Relaxed point defects in Al2Ti5N3 (R-3m)

Each is one defect in a periodic cell, named by the atoms that it adds and removes. Nearby atoms may have rearranged, and its site needn't be the most stable one. Unless it was free, the lattice is the bulk crystal's, which may come from another functional.

Ni in place of one Al atom (Al17N27NiTi45), relaxed in r2SCAN:
90
Lattice="-2.9799 3.4409 16.0449 -7.4498 -4.3011 16.0449 -1.49 -0.8602 32.0897" pbc="T T T"
Ti -2.985 -1.723 6.867
Ti -1.474 0.851 6.862
N -1.495 -0.863 8.014
Al -2.98 -1.72 11.428
Al -1.491 0.86 11.427
Ti -4.47 -2.581 13.658
Ti -2.981 -0.002 13.657
N -5.959 -3.44 14.803
N -4.467 -0.861 14.808
N -1.493 -0.862 14.808
N -2.98 1.719 14.802
Ti -5.958 -1.716 16.045
Ti -4.473 0.856 16.045
Ti -7.45 -4.301 16.058
Ti -2.98 -1.72 16.064
N -4.471 -2.581 17.305
N -2.98 0.001 17.305
Ti -5.965 -3.444 18.425
Ti -2.979 1.727 18.425
Ti -4.478 -0.854 18.463
Ti -1.48 -0.855 18.464
Ni -7.453 -4.303 20.663
Al -6.016 -1.793 20.662
Al -2.979 -1.72 20.663
Al -4.434 0.947 20.662
Ti -5.977 -3.451 22.906
Ti -7.451 -0.856 22.912
Ti -4.477 -0.856 22.882
Ti -1.483 -0.856 22.88
Ti -2.98 1.739 22.907
N -4.471 -2.581 24.044
N -2.979 0.001 24.044
N -7.45 -2.575 24.059
N -5.958 -0.001 24.064
Ti -7.449 -4.301 25.223
Ti -5.956 -1.72 25.225
Ti -2.979 -1.72 25.208
Ti -4.467 0.858 25.225
Al -5.961 -3.442 27.472
Al -7.451 -0.859 27.473
Al -4.466 -0.86 27.469
Al -1.492 -0.861 27.47
Al -2.981 1.72 27.472
Ti -7.453 -4.303 29.703
Ti -8.943 -1.72 29.702
Ti -5.961 -1.719 29.702
Ti -2.978 -1.719 29.704
Ti -4.472 0.86 29.701
N -7.449 -2.582 30.846
N -4.471 -2.582 30.846
N -2.981 0.001 30.847
N -5.96 0.003 30.853
Ti -8.937 -3.444 32.09
Ti -5.96 -3.441 32.092
Ti -7.445 -0.861 32.09
Ti -4.475 -0.861 32.09
N -7.451 -4.302 33.337
N -8.934 -1.724 33.343
N -5.96 -1.719 33.337
N -2.986 -1.724 33.343
N -4.469 0.86 33.35
Ti -7.446 -2.582 34.475
Ti -4.472 -2.582 34.475
Ti -5.959 -0.01 34.508
Ti -2.974 -0.003 34.47
Al -8.975 -3.353 36.707
Al -5.96 -3.441 36.707
Al -7.541 -0.873 36.707
Al -4.377 -0.873 36.707
Ti -5.96 -0.008 38.927
Ti -7.446 -2.584 38.957
N -7.451 -4.302 40.108
N -8.935 -1.723 40.104
N -5.96 -1.718 40.109
N -4.468 0.86 40.089
Ti -8.94 -3.444 41.271
Ti -5.959 -3.44 41.276
Ti -7.448 -0.857 41.27
Ti -4.47 -0.856 41.27
Al -7.449 -2.582 43.518
Al -5.958 0.004 43.513
Ti -8.941 -3.444 45.747
Ti -7.449 -0.862 45.747
N -8.94 -1.719 46.891
Ti -10.431 -2.576 48.135
N -8.94 -3.434 49.388
N -7.449 -0.861 49.382
Ti -8.939 -1.716 50.519
Al -10.371 -2.656 52.752
Ti -10.432 -2.58 57.316

Ni in place of one Ti atom (Al18N27NiTi44, net moment 0.7 μB), relaxed in r2SCAN:
90
Lattice="-2.9799 3.4409 16.0449 -7.4498 -4.3011 16.0449 -1.49 -0.8602 32.0897" pbc="T T T"
Ti -2.981 -1.721 6.861
Ti -1.493 0.862 6.853
N -1.493 -0.862 8.023
Al -2.992 -1.728 11.436
Al -1.468 0.847 11.44
Ti -4.471 -2.581 13.658
Ti -2.954 -0.013 13.673
N -5.961 -3.442 14.8
N -4.47 -0.859 14.799
N -1.501 -0.866 14.789
N -2.973 1.716 14.8
Ti -5.938 -1.734 16.088
Ti -3.003 -1.734 16.087
N -4.47 -2.581 17.299
N -2.977 0.001 17.281
Ti -5.964 -3.444 18.437
Ti -4.469 -0.855 18.436
Ti -1.489 -0.86 18.416
Ti -2.98 1.72 18.429
Al -7.452 -4.303 20.661
Al -5.965 -1.715 20.664
Al -2.972 -1.716 20.666
Al -4.47 0.86 20.663
Ti -5.96 -3.441 22.897
Ti -7.451 -0.861 22.909
Ti -4.47 -0.861 22.906
Ti -1.492 -0.861 22.909
Ti -2.98 1.717 22.898
N -7.45 -2.577 24.068
N -4.469 -2.58 24.072
N -5.958 -0.001 24.074
N -2.98 -0.001 24.072
Ti -7.448 -4.3 25.209
Ti -5.96 -1.724 25.241
Ti -2.979 -1.72 25.25
Ti -4.466 0.864 25.241
Al -5.982 -3.454 27.485
Al -4.467 -0.862 27.486
Al -1.494 -0.862 27.487
Al -7.449 -0.846 27.482
Al -2.98 1.746 27.485
Ni -7.447 -4.299 29.473
Ti -8.917 -1.736 29.719
Ti -5.984 -1.736 29.719
Ti -2.98 -1.721 29.715
Ti -4.468 0.889 29.718
N -7.45 -2.569 30.834
N -4.477 -2.585 30.844
N -5.959 0 30.844
N -2.98 0.009 30.845
Ti -8.927 -3.449 32.073
Ti -5.973 -3.449 32.072
Ti -4.474 -0.858 32.074
Ti -7.45 -0.835 32.133
N -7.45 -4.301 33.323
N -8.94 -1.724 33.326
N -5.96 -1.724 33.327
N -2.98 -1.72 33.339
N -4.467 0.862 33.326
Ti -7.45 -2.581 34.46
Ti -4.47 -2.581 34.473
Ti -5.955 -0.002 34.481
Ti -2.98 0 34.474
Al -8.937 -3.444 36.706
Al -5.963 -3.443 36.707
Al -7.448 -0.867 36.709
Al -4.47 -0.861 36.708
Ti -7.451 -2.581 38.953
Ti -5.961 0.001 38.951
N -7.451 -4.302 40.12
N -8.937 -1.722 40.113
N -5.96 -1.718 40.119
N -4.47 0.861 40.117
Ti -8.942 -3.437 41.287
Ti -5.958 -3.44 41.285
Ti -7.453 -0.858 41.286
Ti -4.465 -0.858 41.285
Al -7.437 -2.588 43.527
Al -5.96 0.003 43.531
Ti -8.942 -3.413 45.763
Ti -7.475 -0.873 45.764
N -8.93 -1.726 46.878
Ti -8.936 -5.159 48.122
Ti -10.43 -2.565 48.118
Ti -5.96 -0.004 48.119
N -8.943 -3.439 49.371
N -7.453 -0.858 49.372
Ti -8.94 -1.72 50.505
Al -10.431 -2.577 52.75
Ti -10.427 -2.584 57.332

Ni in place of one N atom (Al18N26NiTi45), relaxed in r2SCAN:
90
Lattice="-2.9799 3.4409 16.0449 -7.4498 -4.3011 16.0449 -1.49 -0.8602 32.0897" pbc="T T T"
Ti -2.978 -1.719 6.868
Ti -1.489 0.86 6.869
N -1.488 -0.859 8.027
Al -2.983 -1.722 11.418
Al -1.482 0.861 11.423
Ti -2.981 0.007 13.629
Ti -4.467 -2.579 13.659
N -5.955 -3.438 14.774
N -4.467 -0.861 14.774
N -1.494 -0.863 14.799
N -2.973 1.72 14.78
Ti -7.437 -4.294 16.036
Ti -2.977 -1.719 16.023
Ti -4.467 0.85 16.036
Ti -1.527 0.885 15.976
N -4.467 -2.579 17.27
N -3.009 -0.005 17.262
Ti -2.957 1.711 18.394
Ti -5.922 -3.419 18.467
Ti -1.728 -0.998 18.493
Ti -4.466 -0.899 18.469
Al -7.442 -4.297 20.657
Al -5.911 -1.746 20.727
Al -3.022 -1.745 20.729
Al -4.467 0.857 20.658
Ti -5.964 -3.443 22.926
Ti -7.449 -0.859 22.895
Ti -4.468 -0.853 22.926
Ti -1.487 -0.859 22.897
Ti -2.979 1.721 22.914
N -7.45 -2.576 24.073
N -4.468 -2.579 24.076
N -5.96 0.002 24.073
N -2.973 0.003 24.074
Ti -7.448 -4.3 25.237
Ti -5.959 -1.718 25.239
Ti -2.974 -1.717 25.237
Ti -4.466 0.865 25.24
Al -5.963 -3.443 27.468
Al -7.447 -0.852 27.463
Al -4.46 -0.862 27.462
Al -1.493 -0.862 27.463
Al -2.975 1.727 27.468
Ti -7.447 -4.3 29.719
Ti -8.942 -1.718 29.675
Ti -5.951 -1.718 29.673
Ti -2.978 -1.719 29.678
Ti -4.465 0.856 29.674
N -7.447 -2.571 30.844
N -4.47 -2.581 30.825
N -5.959 0.003 30.819
N -2.977 0.006 30.825
Ti -5.917 -3.416 32.019
Ti -2.977 1.676 32.021
Ti -7.447 -0.858 32.068
Ti -4.477 -0.853 32.081
N -8.947 -1.689 33.307
N -5.947 -1.689 33.307
N -2.978 -1.719 33.331
N -4.489 0.838 33.307
Ni -7.447 -4.3 33.788
Ti -4.486 -2.59 34.439
Ti -2.977 0.024 34.439
Ti -7.447 -2.301 34.537
Ti -5.992 0.022 34.514
Al -8.952 -3.431 36.707
Al -5.944 -3.432 36.706
Al -4.472 -0.856 36.702
Al -7.447 -0.805 36.772
Ti -7.448 -2.581 38.94
Ti -5.952 -0.003 38.971
N -7.448 -4.3 40.107
N -8.936 -1.723 40.118
N -5.958 -1.722 40.118
N -4.464 0.864 40.119
Ti -8.935 -3.439 41.277
Ti -5.958 -3.44 41.27
Ti -7.447 -0.861 41.284
Ti -4.464 -0.859 41.284
Al -7.442 -2.583 43.508
Al -5.956 0.009 43.507
Ti -8.939 -3.445 45.72
Ti -7.443 -0.854 45.718
N -8.93 -1.723 46.889
Ti -7.446 -2.579 48.113
N -8.916 -3.463 49.352
N -7.416 -0.865 49.352
Ti -8.696 -1.858 50.582
Al -10.428 -2.596 52.752
Ti -10.425 -2.578 57.322

V in place of one Al atom (Al17N27Ti45V, net moment 0.3 μB), relaxed in r2SCAN:
90
Lattice="-2.9799 3.4409 16.0449 -7.4498 -4.3011 16.0449 -1.49 -0.8602 32.0897" pbc="T T T"
Ti -2.968 -1.714 6.86
Ti -1.472 0.853 6.861
N -1.488 -0.859 8.034
Al -2.979 -1.72 11.427
Al -1.488 0.863 11.428
Ti -4.467 -2.579 13.653
Ti -2.977 0.002 13.652
N -5.955 -3.438 14.799
N -4.466 -0.859 14.802
N -1.488 -0.859 14.801
N -2.977 1.72 14.799
Ti -7.447 -4.3 16.043
Ti -5.953 -1.714 16.041
Ti -2.977 -1.719 16.047
Ti -4.469 0.856 16.04
N -4.465 -2.578 17.283
N -2.977 -0.001 17.284
Ti -5.965 -3.444 18.44
Ti -4.467 -0.86 18.442
Ti -1.488 -0.859 18.442
Ti -2.977 1.73 18.44
V -7.447 -4.3 20.647
Al -5.972 -1.755 20.664
Al -2.977 -1.719 20.666
Al -4.444 0.893 20.664
Ti -5.973 -3.449 22.907
Ti -7.448 -0.87 22.905
Ti -4.468 -0.859 22.908
Ti -1.488 -0.859 22.908
Ti -2.978 1.74 22.906
N -7.447 -2.578 24.079
N -4.466 -2.579 24.071
N -5.959 0.003 24.063
N -2.977 0.001 24.071
Ti -7.446 -4.299 25.243
Ti -5.957 -1.714 25.237
Ti -2.976 -1.718 25.228
Ti -4.47 0.86 25.236
Al -5.956 -3.439 27.472
Al -7.447 -0.857 27.473
Al -4.467 -0.859 27.473
Al -1.487 -0.858 27.473
Al -2.977 1.721 27.473
Ti -7.445 -4.299 29.698
Ti -8.936 -1.719 29.701
Ti -5.957 -1.72 29.697
Ti -2.978 -1.72 29.701
Ti -4.467 0.861 29.697
N -7.447 -2.579 30.848
N -4.467 -2.579 30.848
N -5.957 0.003 30.847
N -2.978 0.003 30.844
Ti -8.935 -3.445 32.085
Ti -5.958 -3.44 32.088
Ti -7.441 -0.858 32.086
Ti -4.472 -0.857 32.085
N -7.446 -4.299 33.338
N -8.935 -1.721 33.326
N -5.958 -1.721 33.338
N -2.98 -1.72 33.326
N -4.469 0.863 33.328
Ti -7.455 -2.575 34.484
Ti -4.46 -2.575 34.483
Ti -5.958 0.002 34.487
Ti -2.97 -0.003 34.485
Al -8.961 -3.407 36.709
Al -5.957 -3.44 36.71
Al -7.485 -0.853 36.709
Al -4.428 -0.855 36.709
Ti -7.458 -2.574 38.949
Ti -5.958 0.001 38.953
N -7.445 -4.299 40.107
N -8.936 -1.719 40.124
N -5.957 -1.721 40.108
N -4.467 0.863 40.116
Ti -8.932 -3.441 41.281
Ti -5.956 -3.439 41.278
Ti -7.443 -0.861 41.282
Ti -4.47 -0.86 41.281
Al -7.445 -2.58 43.518
Al -5.957 0.002 43.518
Ti -8.937 -3.438 45.746
Ti -7.448 -0.858 45.742
N -8.937 -1.718 46.893
Ti -10.43 -2.575 48.13
N -8.937 -3.437 49.371
N -7.449 -0.858 49.382
Ti -8.937 -1.728 50.529
Al -10.411 -2.616 52.754
Ti -10.426 -2.574 57.326

V in place of one Ti atom (Al18N27Ti44V, net moment 1.5 μB), relaxed in r2SCAN:
90
Lattice="-2.9799 3.4409 16.0449 -7.4498 -4.3011 16.0449 -1.49 -0.8602 32.0897" pbc="T T T"
Ti -2.98 -1.721 6.86
Ti -1.492 0.86 6.858
N -1.491 -0.861 8.023
Al -2.99 -1.726 11.425
Al -1.47 0.848 11.44
Ti -2.965 0 13.649
Ti -4.47 -2.581 13.655
N -5.959 -3.441 14.799
N -4.469 -0.86 14.799
N -1.487 -0.858 14.798
N -2.977 1.719 14.8
Ti -7.447 -4.299 16.045
Ti -2.982 -1.722 16.05
Ti -4.47 0.857 16.044
Ti -5.958 -1.722 16.05
N -4.471 -2.581 17.277
N -2.978 0.001 17.283
Ti -5.96 -3.441 18.441
Ti -4.47 -0.861 18.44
Ti -1.493 -0.862 18.43
Ti -2.983 1.722 18.437
Al -7.45 -4.301 20.663
Al -5.96 -1.72 20.663
Al -2.979 -1.72 20.664
Al -4.47 0.859 20.664
Ti -5.96 -3.441 22.902
Ti -7.451 -0.862 22.906
Ti -4.471 -0.861 22.905
Ti -1.491 -0.861 22.907
Ti -2.981 1.718 22.903
N -7.45 -2.579 24.069
N -4.47 -2.581 24.071
N -5.959 -0.001 24.07
N -2.98 0 24.071
Ti -7.449 -4.3 25.221
Ti -5.96 -1.721 25.239
Ti -2.979 -1.72 25.235
Ti -4.468 0.863 25.239
Al -5.98 -3.452 27.485
Al -4.466 -0.862 27.477
Al -1.494 -0.862 27.477
Al -7.45 -0.849 27.471
Al -2.98 1.744 27.485
V -7.449 -4.301 29.68
Ti -8.932 -1.733 29.694
Ti -5.967 -1.733 29.694
Ti -2.98 -1.72 29.7
Ti -4.462 0.873 29.694
N -7.449 -2.584 30.844
N -4.472 -2.582 30.844
N -5.96 0 30.844
N -2.979 0.003 30.844
Ti -8.934 -3.445 32.08
Ti -5.966 -3.445 32.08
Ti -7.45 -0.858 32.095
Ti -4.473 -0.859 32.089
N -7.45 -4.301 33.325
N -8.94 -1.723 33.328
N -5.96 -1.723 33.328
N -2.98 -1.721 33.331
N -4.468 0.861 33.328
Ti -7.45 -2.577 34.475
Ti -4.467 -2.579 34.481
Ti -5.96 0 34.485
Ti -2.98 -0.004 34.482
Al -8.94 -3.442 36.707
Al -5.96 -3.441 36.708
Al -7.449 -0.86 36.708
Al -4.471 -0.86 36.709
Ti -5.961 -0.001 38.95
Ti -7.452 -2.581 38.95
N -7.451 -4.302 40.115
N -8.938 -1.721 40.113
N -5.96 -1.719 40.115
N -4.469 0.86 40.116
Ti -8.939 -3.439 41.285
Ti -5.959 -3.44 41.276
Ti -7.45 -0.86 41.284
Ti -4.467 -0.86 41.284
Al -7.44 -2.586 43.515
Al -5.96 0.004 43.522
Ti -8.947 -3.428 45.739
Ti -7.464 -0.86 45.739
N -8.943 -1.718 46.888
Ti -10.43 -2.574 48.125
N -8.942 -3.44 49.373
N -7.452 -0.859 49.373
Ti -8.937 -1.722 50.52
Al -10.43 -2.58 52.752
Ti -10.427 -2.581 57.33

V in place of one N atom (Al18N26Ti45V), relaxed in r2SCAN:
90
Lattice="-2.9799 3.4409 16.0449 -7.4498 -4.3011 16.0449 -1.49 -0.8602 32.0897" pbc="T T T"
Ti -2.985 -1.723 6.844
Ti -1.491 0.864 6.844
N -1.49 -0.86 8.005
Al -2.977 -1.719 11.409
Al -1.48 0.854 11.416
Ti -4.469 -2.58 13.632
Ti -2.97 0.007 13.624
N -5.959 -3.441 14.756
N -4.469 -0.86 14.756
N -1.494 -0.862 14.804
N -2.971 1.716 14.778
Ti -2.987 -1.725 15.99
Ti -1.509 0.871 16.02
N -4.47 -2.581 17.229
N -3.022 0.012 17.222
Ti -5.928 -3.423 18.439
Ti -4.47 -0.898 18.439
Ti -2.973 1.717 18.398
Ti -1.807 -1.043 18.472
Al -7.434 -4.292 20.634
Al -4.47 0.84 20.635
Al -5.897 -1.758 20.74
Al -3.043 -1.757 20.74
Ti -5.963 -3.443 22.93
Ti -7.449 -0.862 22.914
Ti -4.471 -0.858 22.931
Ti -1.493 -0.862 22.915
Ti -2.977 1.717 22.889
N -7.454 -2.581 24.071
N -4.471 -2.581 24.086
N -5.961 0.003 24.072
N -2.978 0.004 24.072
Ti -7.454 -4.304 25.226
Ti -5.962 -1.719 25.241
Ti -2.976 -1.718 25.24
Ti -4.469 0.867 25.228
Al -5.973 -3.448 27.461
Al -7.45 -0.862 27.457
Al -4.469 -0.858 27.459
Al -1.49 -0.861 27.46
Al -2.98 1.732 27.46
Ti -7.45 -4.301 29.712
Ti -8.941 -1.731 29.668
Ti -5.959 -1.732 29.667
Ti -2.979 -1.72 29.671
Ti -4.459 0.865 29.669
N -7.449 -2.577 30.848
N -4.478 -2.585 30.821
N -5.96 0 30.801
N -2.98 0.01 30.822
Ti -7.449 -0.851 32.034
Ti -4.472 -0.859 32.045
Ti -5.94 -3.429 32.063
Ti -2.98 1.699 32.064
N -8.97 -1.69 33.266
N -5.929 -1.69 33.266
N -2.98 -1.721 33.308
N -4.481 0.818 33.267
Ti -4.476 -2.584 34.442
Ti -2.979 0.008 34.443
V -7.449 -4.301 34.509
Ti -7.45 -2.215 34.516
Ti -5.993 0.019 34.484
Al -8.938 -3.442 36.696
Al -5.96 -3.441 36.696
Al -4.488 -0.851 36.679
Al -7.451 -0.787 36.784
Ti -7.451 -2.58 38.959
Ti -5.959 -0.002 38.976
N -7.451 -4.302 40.115
N -8.942 -1.724 40.116
N -5.958 -1.723 40.116
N -4.466 0.86 40.117
Ti -8.94 -3.439 41.277
Ti -5.958 -3.44 41.273
Ti -7.45 -0.863 41.286
Ti -4.463 -0.863 41.273
Al -7.452 -2.58 43.502
Al -5.957 0 43.504
Ti -8.95 -3.436 45.713
Ti -7.46 -0.854 45.712
N -8.936 -1.722 46.893
Ti -8.937 -5.16 48.089
Ti -7.442 -2.585 48.079
Ti -5.959 -0.003 48.09
N -8.929 -3.483 49.311
N -7.408 -0.849 49.311
Ti -8.623 -1.903 50.561
Al -10.43 -2.579 52.741
Ti -10.428 -2.582 57.322

Zr in place of one Al atom (Al17N27Ti45Zr), relaxed in r2SCAN:
90
Lattice="-2.9799 3.4409 16.0449 -7.4498 -4.3011 16.0449 -1.49 -0.8602 32.0897" pbc="T T T"
Ti -2.958 -1.708 6.853
Ti -1.499 0.865 6.904
N -1.491 -0.861 8.06
Al -2.988 -1.725 11.428
Al -1.491 0.862 11.432
Ti -4.471 -2.581 13.646
Ti -2.98 0.001 13.644
N -5.958 -3.44 14.787
N -4.47 -0.86 14.786
N -1.489 -0.86 14.786
N -2.979 1.718 14.786
Ti -2.98 -1.72 16.024
N -4.464 -2.577 17.257
N -2.98 -0.008 17.257
Ti -5.942 -3.431 18.396
Ti -4.463 -0.865 18.413
Ti -1.497 -0.864 18.414
Ti -2.98 1.699 18.396
Zr -7.449 -4.301 20.65
Al -5.92 -1.724 20.665
Al -2.98 -1.721 20.666
Al -4.447 0.827 20.665
Ti -7.451 -0.887 22.898
Ti -4.465 -0.864 22.936
Ti -1.498 -0.865 22.936
Ti -2.981 1.71 22.949
Ti -5.952 -3.436 22.95
N -7.45 -2.58 24.105
N -4.465 -2.578 24.103
N -5.963 0.002 24.066
N -2.98 -0.006 24.103
Ti -7.449 -4.3 25.265
Ti -5.963 -1.709 25.255
Ti -2.979 -1.72 25.255
Ti -4.48 0.859 25.254
Al -5.957 -3.439 27.476
Al -7.449 -0.853 27.474
Al -4.472 -0.86 27.479
Al -1.487 -0.858 27.479
Al -2.979 1.718 27.477
Ti -7.446 -4.299 29.692
Ti -8.938 -1.72 29.691
Ti -5.96 -1.723 29.691
Ti -2.981 -1.721 29.692
Ti -4.469 0.859 29.689
N -7.447 -2.582 30.84
N -4.472 -2.582 30.84
N -5.96 -0.001 30.831
N -2.981 0.002 30.831
Ti -8.934 -3.444 32.069
Ti -5.96 -3.441 32.091
Ti -7.444 -0.864 32.069
Ti -4.476 -0.864 32.07
Ti -1.49 -0.86 32.066
N -7.444 -4.298 33.333
N -8.938 -1.722 33.304
N -5.96 -1.728 33.333
N -2.982 -1.721 33.304
N -4.477 0.864 33.302
Ti -2.999 0.011 34.44
Ti -7.472 -2.568 34.492
Ti -4.449 -2.569 34.491
Ti -5.961 0.008 34.458
Al -8.963 -3.474 36.71
Al -5.959 -3.44 36.711
Al -7.433 -0.824 36.71
Al -4.487 -0.824 36.71
Ti -7.473 -2.568 38.943
Ti -5.961 0.007 38.981
N -7.446 -4.299 40.111
N -5.959 -1.725 40.111
N -4.475 0.863 40.148
N -8.939 -1.721 40.15
Ti -8.927 -3.442 41.3
Ti -5.959 -3.44 41.276
Ti -7.441 -0.869 41.3
Ti -4.476 -0.868 41.299
Al -7.443 -2.584 43.519
Al -5.961 -0.002 43.524
Ti -8.939 -3.439 45.736
Ti -7.452 -0.859 45.736
N -8.94 -1.717 46.884
Ti -10.43 -2.574 48.114
Ti -7.45 -2.573 48.114
Ti -5.966 -0.003 48.115
N -8.94 -3.439 49.349
N -7.456 -0.857 49.378
Ti -8.94 -1.745 50.537
Al -10.47 -2.584 52.755
Ti -10.424 -2.569 57.345

Zr in place of one Ti atom (Al18N27Ti44Zr), relaxed in r2SCAN:
90
Lattice="-2.9799 3.4409 16.0449 -7.4498 -4.3011 16.0449 -1.49 -0.8602 32.0897" pbc="T T T"
Ti -0.001 -0.001 0.008
Ti -2.99 -1.726 6.838
Ti -1.496 0.862 6.844
N -1.524 -0.88 7.982
Al -2.96 -1.709 11.426
Al -1.577 0.91 11.475
Ti -4.47 -2.581 13.651
Ti -2.986 -0.001 13.673
N -5.956 -3.439 14.811
N -4.469 -0.864 14.811
N -1.487 -0.858 14.803
N -2.981 1.722 14.809
Ti -5.958 -1.721 16.05
Ti -2.981 -1.721 16.05
Ti -4.47 0.862 16.053
N -4.47 -2.581 17.293
N -2.979 0 17.291
Ti -5.96 -3.441 18.438
Ti -4.47 -0.861 18.438
Ti -1.49 -0.86 18.436
Ti -2.98 1.721 18.437
Al -7.45 -4.301 20.658
Al -5.958 -1.72 20.656
Al -2.98 -1.72 20.656
Al -4.469 0.858 20.656
Ti -5.956 -3.439 22.889
Ti -7.451 -0.85 22.883
Ti -4.467 -0.863 22.888
Ti -1.495 -0.863 22.888
Ti -2.981 1.714 22.889
N -7.45 -2.542 24.027
N -5.964 0.002 24.048
N -4.466 -2.578 24.058
N -2.98 -0.005 24.058
Ti -5.948 -1.704 25.22
Ti -2.979 -1.72 25.236
Ti -4.478 0.844 25.22
Zr -7.449 -4.3 25.344
Al -5.873 -3.391 27.521
Al -7.45 -0.883 27.471
Al -4.483 -0.853 27.48
Al -1.477 -0.853 27.48
Al -2.98 1.621 27.52
Ti -7.449 -4.301 29.671
Ti -8.941 -1.714 29.718
Ti -5.958 -1.714 29.718
Ti -2.98 -1.72 29.696
Ti -4.474 0.856 29.718
N -7.449 -2.584 30.848
N -4.468 -2.58 30.854
N -5.963 0.002 30.856
N -2.979 -0.001 30.854
Ti -8.937 -3.443 32.091
Ti -5.963 -3.443 32.091
Ti -7.45 -0.858 32.095
Ti -4.469 -0.861 32.098
N -7.45 -4.301 33.334
N -8.94 -1.721 33.335
N -5.961 -1.722 33.336
N -2.98 -1.721 33.338
N -4.47 0.861 33.336
Ti -7.451 -2.58 34.48
Ti -4.469 -2.58 34.482
Ti -5.96 0 34.483
Ti -2.98 0 34.482
Al -8.94 -3.443 36.7
Al -5.96 -3.441 36.691
Al -7.448 -0.859 36.7
Al -4.471 -0.859 36.701
Ti -7.442 -2.587 38.928
Ti -5.961 0.004 38.933
N -7.446 -4.299 40.093
N -8.906 -1.74 40.072
N -5.96 -1.725 40.093
N -4.474 0.863 40.103
Ti -8.93 -3.457 41.265
Ti -5.958 -3.44 41.276
Ti -7.429 -0.859 41.264
Ti -4.488 -0.859 41.265
Al -7.47 -2.569 43.516
Al -5.96 -0.015 43.524
Ti -8.935 -3.445 45.762
Ti -7.444 -0.862 45.763
N -8.942 -1.719 46.893
Ti -10.43 -2.577 48.136
N -8.941 -3.441 49.38
N -7.451 -0.86 49.381
Ti -8.94 -1.721 50.525
Al -10.431 -2.58 52.745
Ti -10.439 -2.564 57.309

Zr in place of one N atom (Al18N26Ti45Zr), relaxed in r2SCAN:
90
Lattice="-2.9799 3.4409 16.0449 -7.4498 -4.3011 16.0449 -1.49 -0.8602 32.0897" pbc="T T T"
Ti -3.027 -1.629 6.851
Ti -1.518 0.948 6.918
N -1.517 -0.795 8.025
Al -3.009 -1.663 11.398
Al -1.495 0.918 11.404
Ti -4.492 -2.516 13.626
Ti -3 0.066 13.601
N -5.972 -3.377 14.759
N -4.489 -0.798 14.752
N -1.513 -0.793 14.757
N -2.991 1.78 14.754
Ti -1.563 0.96 15.945
Ti -2.999 -1.646 15.987
N -4.484 -2.518 17.247
N -3.014 0.083 17.208
Ti -1.558 -0.802 18.33
Ti -4.466 -0.784 18.445
Ti -3.013 1.798 18.415
Ti -5.929 -3.4 18.493
Al -7.723 -3.744 20.622
Al -6.036 -1.566 20.63
Al -2.394 0.254 20.638
Al -4.769 1.022 20.627
Ti -5.956 -3.396 22.801
Ti -4.48 -0.769 22.847
Ti -3.031 1.814 22.849
Ti -7.467 -0.806 22.904
Ti -1.532 -0.806 22.962
N -4.488 -2.512 24.033
N -5.971 0.072 24.048
N -7.445 -2.522 24.055
N -3.017 0.086 24.076
Ti -7.452 -4.236 25.214
Ti -5.966 -1.663 25.205
Ti -3.014 -1.651 25.232
Ti -4.494 0.932 25.207
Al -5.98 -3.378 27.437
Al -7.458 -0.785 27.44
Al -4.49 -0.797 27.439
Al -1.514 -0.794 27.441
Al -2.996 1.795 27.44
Ti -8.958 -1.652 29.65
Ti -5.981 -1.656 29.648
Ti -2.999 -1.655 29.65
Ti -4.488 0.926 29.644
Ti -7.467 -4.237 29.686
N -7.472 -2.513 30.811
N -4.498 -2.526 30.792
N -5.989 0.066 30.789
N -2.994 0.069 30.785
Ti -5.934 -3.348 31.981
Ti -4.502 -0.801 32.019
Ti -2.989 1.732 31.956
Ti -7.475 -0.814 32.06
N -4.483 0.935 33.222
N -8.954 -1.661 33.286
N -6.003 -1.668 33.263
N -3.004 -1.66 33.263
Ti -3.003 0.091 34.321
Ti -4.536 -2.508 34.405
Ti -5.942 0.077 34.385
Ti -7.475 -2.537 34.486
Al -8.936 -1.883 36.687
Al -6.802 -0.972 36.677
Al -4.298 -0.745 36.664
Al -6.227 1.45 36.676
Ti -7.471 -2.55 38.896
Ti -5.93 0.073 38.984
N -7.471 -4.241 40.126
N -8.96 -1.654 40.085
N -5.994 -1.658 40.113
N -4.484 0.932 40.165
Ti -7.481 -0.793 41.247
Ti -8.96 -3.358 41.257
Ti -5.982 -3.372 41.258
Ti -4.495 -0.8 41.295
Al -7.464 -2.512 43.479
Al -5.992 0.07 43.488
Ti -8.955 -3.376 45.691
Ti -7.468 -0.798 45.697
N -8.947 -1.66 46.85
Ti -8.932 -5.102 48.089
Ti -7.461 -2.524 48.099
Ti -5.979 0.055 48.107
N -8.928 -3.385 49.319
N -7.459 -0.8 49.32
Ti -8.906 -1.674 50.468
Zr -10.688 -2.316 52.693
Al -8.955 -0.043 52.72
Ti -10.432 -2.514 57.339
